Relaxed structures: F-43m InP(111)B on Fm-3m Li2O(111)

4 cells of InP(111)B on 7 of Li2O(111), with [01-1] along [2-31]; the film is strained by +2.6% and +2.6% in the plane and −1.5% along its normal. The learned potential PET-MAD placed the film on the substrate, for up to three pairs of terminations. DFT then relaxed up to 6 Å on each side of the interface, with the rest of the substrate held and the rest of the film rigid, and the same atoms of each slab alone.

The interface (28 In, 98 Li, 49 O and 28 P atoms), relaxed in r2SCAN+rVV10:
203
Lattice="-1.6139 8.3859 0 -6.4555 -5.5906 0 0 0 53.76" pbc="T T F"
Li -6.454 -3.729 6.901
Li -4.84 -0.934 6.901
Li -1.612 -0.934 6.901
Li -6.454 1.861 6.901
Li -3.226 1.861 6.901
Li -4.84 4.656 6.901
Li -1.612 4.656 6.901
O -4.839 -2.797 7.529
O -6.453 -0.001 7.529
O -3.225 -0.001 7.529
O -8.067 2.794 7.529
O -4.839 2.794 7.529
O -1.611 2.794 7.529
O -3.225 5.589 7.529
Li -6.451 -1.863 8.187
Li -3.223 -1.863 8.187
Li -4.837 0.932 8.187
Li -1.61 0.932 8.187
Li -6.451 3.727 8.187
Li -3.223 3.727 8.187
Li -1.61 6.522 8.187
Li -4.841 -2.798 9.499
Li -6.455 -0.002 9.499
Li -3.227 -0.002 9.499
Li -4.841 2.793 9.499
Li -1.613 2.793 9.499
Li -3.227 5.588 9.499
Li -1.613 8.383 9.499
O -6.451 -1.864 10.156
O -3.223 -1.864 10.156
O -4.837 0.931 10.156
O -1.609 0.931 10.156
O -6.451 3.726 10.156
O -3.223 3.726 10.156
O -1.609 6.522 10.156
Li -6.454 -3.729 10.803
Li -4.84 -0.934 10.803
Li -1.613 -0.934 10.803
Li -6.454 1.862 10.803
Li -3.227 1.862 10.803
Li -4.84 4.657 10.803
Li -1.613 4.657 10.803
Li -6.455 -1.863 12.108
Li -3.228 -1.863 12.108
Li -4.842 0.932 12.108
Li -1.614 0.932 12.108
Li -6.455 3.727 12.108
Li -3.228 3.727 12.108
Li -1.614 6.522 12.108
O -6.455 -3.727 12.767
O -4.842 -0.932 12.767
O -1.614 -0.932 12.767
O -6.455 1.863 12.767
O -3.228 1.863 12.767
O -4.842 4.659 12.767
O -1.614 4.659 12.767
Li -4.842 -2.795 13.426
Li -6.455 0 13.426
Li -3.228 0 13.426
Li 0 0 13.426
Li -4.842 2.795 13.426
Li -1.614 2.795 13.426
Li -3.228 5.591 13.426
Li -6.455 -3.727 14.744
Li -4.842 -0.932 14.744
Li -1.614 -0.932 14.744
Li -6.455 1.863 14.744
Li -3.228 1.863 14.744
Li -4.842 4.659 14.744
Li -1.614 4.659 14.744
O -4.842 -2.795 15.402
O -6.455 0 15.402
O -3.228 0 15.402
O 0 0 15.402
O -4.842 2.795 15.402
O -1.614 2.795 15.402
O -3.228 5.591 15.402
Li -6.455 -1.863 16.061
Li -3.228 -1.863 16.061
Li -4.842 0.932 16.061
Li -1.614 0.932 16.061
Li -6.455 3.727 16.061
Li -3.228 3.727 16.061
Li -1.614 6.522 16.061
Li -4.842 -2.795 17.379
Li -6.455 0 17.379
Li -3.228 0 17.379
Li 0 0 17.379
Li -4.842 2.795 17.379
Li -1.614 2.795 17.379
Li -3.228 5.591 17.379
O -6.455 -1.863 18.038
O -3.228 -1.863 18.038
O -4.842 0.932 18.038
O -1.614 0.932 18.038
O -6.455 3.727 18.038
O -3.228 3.727 18.038
O -1.614 6.522 18.038
Li -6.455 -3.727 18.697
Li -4.842 -0.932 18.697
Li -1.614 -0.932 18.697
Li -6.455 1.863 18.697
Li -3.228 1.863 18.697
Li -4.842 4.659 18.697
Li -1.614 4.659 18.697
Li -3.225 -1.866 19.936
Li -6.475 -1.863 20.026
Li -4.871 0.92 20.005
Li -1.601 0.943 20.029
Li -6.436 3.7 20.016
Li -3.22 3.711 20.028
Li -1.606 6.548 20.014
O -3.225 1.858 20.642
O -6.45 -3.729 20.662
O -4.815 -0.979 20.691
O -1.659 -0.948 20.706
O -6.455 1.858 20.651
O -4.825 4.704 20.71
O -1.617 4.662 20.661
Li -4.9 -2.867 21.282
Li -3.267 0.089 21.28
Li -3.128 5.572 21.304
Li -6.408 -5.543 21.38
Li -6.52 0.008 21.37
Li -4.806 2.706 21.365
Li -1.619 2.794 21.395
Li -3.211 -1.851 22.182
Li -5.06 -0.925 22.732
Li -6.44 1.859 22.705
Li -4.808 4.435 22.729
Li -6.39 -3.659 22.767
Li -1.49 -0.716 22.777
Li -3.174 1.769 22.767
Li -1.68 4.654 22.776
O -3.291 -0.176 23.195
O -6.374 -5.496 23.326
O -4.67 -2.764 23.258
O -6.542 -0.006 23.314
O -4.804 2.659 23.291
O -1.64 2.809 23.316
O -3.359 5.717 23.273
Li -4.896 0.867 24.15
Li -1.525 6.615 24.155
Li -3.306 3.469 24.298
Li -6.377 3.578 24.275
Li -6.749 -1.767 24.378
Li -1.26 1.195 24.39
In -3.231 -1.914 24.696
P -4.709 4.026 26.517
P -0.692 2.437 26.609
P -1.532 6.642 26.589
P -3.89 -0.448 26.688
In -5.613 1.64 27.367
In -1.428 0.111 27.539
In -2.263 4.333 27.512
In -4.82 -2.733 27.625
P -5.491 1.494 29.957
P -4.707 -2.708 30.134
P -1.481 0.092 30.08
P -2.288 4.282 30.064
In -6.318 -0.841 30.848
In -3.09 1.954 30.848
In -7.125 3.352 30.848
In -3.897 6.147 30.848
P -6.319 -0.842 33.401
P -3.091 1.953 33.401
P -7.126 3.351 33.401
P -3.898 6.146 33.401
In -3.897 -0.375 34.195
In -0.669 2.42 34.195
In -4.704 3.818 34.195
In -1.476 6.613 34.195
P -3.898 -0.376 36.748
P -0.67 2.419 36.748
P -4.705 3.817 36.748
P -1.477 6.612 36.748
In -4.704 -2.705 37.541
In -1.476 0.091 37.541
In -5.511 1.488 37.541
In -2.283 4.284 37.541
P -4.705 -2.706 40.094
P -1.477 0.09 40.094
P -5.512 1.487 40.094
P -2.284 4.283 40.094
In -6.318 -0.841 40.888
In -3.09 1.954 40.888
In -7.125 3.352 40.888
In -3.897 6.147 40.888
P -6.32 -0.841 43.438
P -3.088 1.958 43.438
P -7.124 3.352 43.444
P -3.893 6.144 43.438
In -3.895 -0.373 44.183
In -0.679 2.433 44.259
In -4.687 3.822 44.262
In -1.48 6.598 44.263
P -3.897 -0.375 46.795
In -4.762 -2.873 46.949
In -1.301 0.121 46.948
In -5.627 1.624 46.949
P -0.823 2.593 46.85
P -4.471 3.865 46.854
P -1.55 6.389 46.855

The strained slab of F-43m InP(111)B alone (28 In and 28 P atoms), relaxed in r2SCAN+rVV10:
56
Lattice="-1.6139 8.3859 0 -6.4555 -5.5906 0 0 0 34.56" pbc="T T F"
In -6.294 -0.873 6.551
P -4.686 3.771 7.538
P -4.025 -0.45 7.802
P -0.596 2.531 7.793
P -1.361 6.453 7.802
In -1.454 0.054 8.249
In -4.559 -2.891 8.673
In -5.43 1.622 8.677
In -2.451 4.205 8.672
P -1.455 0.048 10.944
P -4.682 -2.752 11.201
P -5.489 1.447 11.206
P -2.266 4.238 11.2
In -6.297 -0.886 11.923
In -3.07 1.909 11.923
In -7.104 3.307 11.923
In -3.877 6.102 11.923
P -6.299 -0.887 14.476
P -3.071 1.908 14.476
P -7.106 3.306 14.476
P -3.878 6.101 14.476
In -3.877 -0.42 15.269
In -0.649 2.375 15.269
In -4.684 3.773 15.269
In -1.456 6.568 15.269
P -3.878 -0.421 17.822
P -0.65 2.374 17.822
P -4.685 3.772 17.822
P -1.457 6.567 17.822
In -4.684 -2.75 18.616
In -1.456 0.046 18.616
In -5.491 1.443 18.616
In -2.263 4.239 18.616
P -4.685 -2.75 21.169
P -1.457 0.045 21.169
P -5.492 1.442 21.169
P -2.264 4.238 21.169
In -6.297 -0.886 21.962
In -3.07 1.909 21.962
In -7.104 3.307 21.962
In -3.877 6.102 21.962
P -6.3 -0.886 24.513
P -3.068 1.913 24.513
P -7.104 3.307 24.519
P -3.873 6.099 24.513
In -3.875 -0.417 25.258
In -0.659 2.389 25.334
In -4.667 3.777 25.337
In -1.46 6.553 25.338
P -3.877 -0.42 27.87
P -0.803 2.549 27.925
P -4.451 3.82 27.929
P -1.53 6.344 27.93
In -4.742 -2.918 28.023
In -1.281 0.076 28.022
In -5.607 1.579 28.024

The interface (28 In, 98 Li, 49 O and 28 P atoms), relaxed in r2SCAN+rVV10:
203
Lattice="-1.6139 8.3859 0 -6.4555 -5.5906 0 0 0 56" pbc="T T F"
Li -6.454 -3.729 6.839
Li -4.84 -0.934 6.839
Li -1.612 -0.934 6.839
Li -6.454 1.861 6.839
Li -3.226 1.861 6.839
Li -4.84 4.656 6.839
Li -1.612 4.656 6.839
O -4.839 -2.797 7.466
O -6.453 -0.001 7.466
O -3.225 -0.001 7.466
O -8.067 2.794 7.466
O -4.839 2.794 7.466
O -1.611 2.794 7.466
O -3.225 5.589 7.466
Li -6.451 -1.863 8.125
Li -3.223 -1.863 8.125
Li -4.837 0.932 8.125
Li -1.61 0.932 8.125
Li -6.451 3.727 8.125
Li -3.223 3.727 8.125
Li -1.61 6.522 8.125
Li -4.841 -2.798 9.437
Li -6.455 -0.002 9.437
Li -3.227 -0.002 9.437
Li -4.841 2.793 9.437
Li -1.613 2.793 9.437
Li -3.227 5.588 9.437
Li -1.613 8.383 9.437
O -6.451 -1.864 10.094
O -3.223 -1.864 10.094
O -4.837 0.931 10.094
O -1.609 0.931 10.094
O -6.451 3.726 10.094
O -3.223 3.726 10.094
O -1.609 6.522 10.094
Li -6.454 -3.729 10.74
Li -4.84 -0.934 10.74
Li -1.613 -0.934 10.74
Li -6.454 1.862 10.74
Li -3.227 1.862 10.74
Li -4.84 4.657 10.74
Li -1.613 4.657 10.74
Li -6.455 -1.863 12.046
Li -3.228 -1.863 12.046
Li -4.842 0.932 12.046
Li -1.614 0.932 12.046
Li -6.455 3.727 12.046
Li -3.228 3.727 12.046
Li -1.614 6.522 12.046
O -6.455 -3.727 12.705
O -4.842 -0.932 12.705
O -1.614 -0.932 12.705
O -6.455 1.863 12.705
O -3.228 1.863 12.705
O -4.842 4.659 12.705
O -1.614 4.659 12.705
Li -4.842 -2.795 13.364
Li -6.455 0 13.364
Li -3.228 0 13.364
Li 0 0 13.364
Li -4.842 2.795 13.364
Li -1.614 2.795 13.364
Li -3.228 5.591 13.364
Li -6.455 -3.727 14.681
Li -4.842 -0.932 14.681
Li -1.614 -0.932 14.681
Li -6.455 1.863 14.681
Li -3.228 1.863 14.681
Li -4.842 4.659 14.681
Li -1.614 4.659 14.681
O -4.842 -2.795 15.34
O -6.455 0 15.34
O -3.228 0 15.34
O 0 0 15.34
O -4.842 2.795 15.34
O -1.614 2.795 15.34
O -3.228 5.591 15.34
Li -6.455 -1.863 15.999
Li -3.228 -1.863 15.999
Li -4.842 0.932 15.999
Li -1.614 0.932 15.999
Li -6.455 3.727 15.999
Li -3.228 3.727 15.999
Li -1.614 6.522 15.999
Li -4.842 -2.795 17.317
Li -6.455 0 17.317
Li -3.228 0 17.317
Li 0 0 17.317
Li -4.842 2.795 17.317
Li -1.614 2.795 17.317
Li -3.228 5.591 17.317
O -6.455 -1.863 17.976
O -3.228 -1.863 17.976
O -4.842 0.932 17.976
O -1.614 0.932 17.976
O -6.455 3.727 17.976
O -3.228 3.727 17.976
O -1.614 6.522 17.976
Li -6.455 -3.727 18.634
Li -4.842 -0.932 18.634
Li -1.614 -0.932 18.634
Li -6.455 1.863 18.634
Li -3.228 1.863 18.634
Li -4.842 4.659 18.634
Li -1.614 4.659 18.634
Li -3.227 -1.864 19.947
Li -6.454 3.727 19.95
Li -6.459 -1.862 19.951
Li -4.842 0.93 19.95
Li -1.61 0.934 19.951
Li -3.227 3.722 19.951
Li -1.614 6.523 19.95
O -6.458 -3.722 20.604
O -4.841 -0.928 20.595
O -1.611 -0.933 20.595
O -6.456 1.864 20.595
O -3.222 1.863 20.604
O -4.845 4.658 20.594
O -1.617 4.654 20.604
Li -6.449 -5.584 21.266
Li -4.846 -2.789 21.259
Li -6.464 0.004 21.266
Li -3.221 0.002 21.259
Li -4.841 2.787 21.266
Li -1.614 2.796 21.281
Li -3.231 5.584 21.259
Li -6.439 -3.729 22.603
Li -4.837 -0.92 22.573
Li -1.603 -0.942 22.573
Li -6.455 1.863 22.598
Li -3.236 1.851 22.605
Li -4.853 4.655 22.571
Li -1.62 4.673 22.604
O -6.447 -5.577 23.22
O -4.842 -2.777 23.216
O -6.471 0.002 23.221
O -3.212 -0.008 23.219
O -4.835 2.782 23.22
O -3.243 5.583 23.216
O -1.614 2.796 23.287
Li -3.229 -1.863 23.881
Li -6.434 -1.839 23.897
Li -4.853 0.905 23.938
Li -1.607 0.904 23.897
Li -6.427 3.738 23.938
Li -3.26 3.739 23.897
Li -1.637 6.547 23.938
P -4.801 -0.055 26.465
P -5.609 4.266 26.465
P -2.481 6.985 26.465
In -6.107 -5.036 27.497
In -3.219 -1.855 27.501
In -7.095 0.029 27.506
In -4.526 2.23 27.497
P -6.463 -4.631 29.999
P -3.219 -1.855 30.047
P -7.265 -0.487 30.004
P -4.001 2.341 29.999
In -5.623 -2.32 30.802
In -2.417 0.459 30.802
In -6.448 1.869 30.807
In -3.233 4.677 30.802
P -5.637 -2.314 33.363
P -2.41 0.482 33.363
P -6.444 1.879 33.363
P -3.217 4.675 33.363
In -4.829 0.015 34.156
In -1.601 2.81 34.156
In -5.636 4.208 34.156
In -2.408 7.003 34.156
P -4.83 0.016 36.709
P -1.603 2.811 36.709
P -5.637 4.209 36.709
P -2.41 7.004 36.709
In -6.443 -4.644 37.503
In -3.215 -1.848 37.503
In -7.25 -0.451 37.503
In -4.022 2.345 37.503
P -6.444 -4.643 40.056
P -3.217 -1.848 40.056
P -7.251 -0.45 40.056
P -4.024 2.345 40.056
In -5.636 -2.314 40.849
In -2.408 0.481 40.849
In -6.443 1.879 40.849
In -3.215 4.674 40.849
P -5.637 -2.314 43.402
P -2.41 0.482 43.402
P -6.444 1.879 43.402
P -3.217 4.675 43.402
In -1.6 2.809 44.099
In -5.639 4.209 44.098
In -2.408 7.007 44.097
In -4.829 0.018 44.451
P -1.598 2.8 46.637
P -5.649 4.204 46.636
P -2.408 7.024 46.633
In -6.444 -4.638 46.862
P -4.834 0.015 47.193
In -3.052 -2.04 47.721
In -3.942 2.587 47.731
In -1.052 5.094 47.718
P -3.218 4.679 49.248

The strained slab of F-43m InP(111)B alone (28 In and 28 P atoms), relaxed in r2SCAN+rVV10:
56
Lattice="-1.6139 8.3859 0 -6.4555 -5.5906 0 0 0 35.84" pbc="T T F"
P -4.8 -0.047 6.531
P -5.623 4.259 6.53
P -2.478 6.974 6.53
In -6.105 -5.058 7.57
In -3.224 -1.86 7.565
In -7.086 0.035 7.576
In -4.55 2.232 7.57
P -6.472 -4.628 10.072
P -3.22 -1.86 10.122
P -7.268 -0.499 10.077
P -3.992 2.34 10.072
In -5.619 -2.324 10.876
In -2.421 0.448 10.877
In -6.448 1.865 10.877
In -3.236 4.677 10.876
P -5.636 -2.329 13.435
P -2.408 0.466 13.435
P -6.443 1.864 13.435
P -3.215 4.659 13.435
In -4.827 0 14.229
In -1.6 2.795 14.229
In -5.634 4.193 14.229
In -2.407 6.988 14.229
P -4.829 0.001 16.782
P -1.601 2.796 16.782
P -5.636 4.194 16.782
P -2.408 6.989 16.782
In -6.441 -4.659 17.575
In -3.214 -1.863 17.575
In -7.248 -0.466 17.575
In -4.02 2.33 17.575
P -6.443 -4.658 20.128
P -3.215 -1.863 20.128
P -7.25 -0.465 20.128
P -4.022 2.33 20.128
In -5.634 -2.329 20.922
In -2.407 0.466 20.922
In -6.441 1.864 20.922
In -3.214 4.659 20.922
P -5.636 -2.329 23.475
P -2.408 0.466 23.475
P -6.443 1.864 23.475
P -3.215 4.659 23.475
In -1.598 2.794 24.172
In -5.638 4.194 24.171
In -2.406 6.992 24.17
In -4.828 0.003 24.524
P -1.596 2.785 26.709
P -5.647 4.189 26.709
P -2.406 7.009 26.706
In -6.442 -4.653 26.935
P -4.832 0 27.265
In -3.05 -2.055 27.794
In -3.941 2.572 27.804
In -1.051 5.079 27.791
P -3.216 4.664 29.32
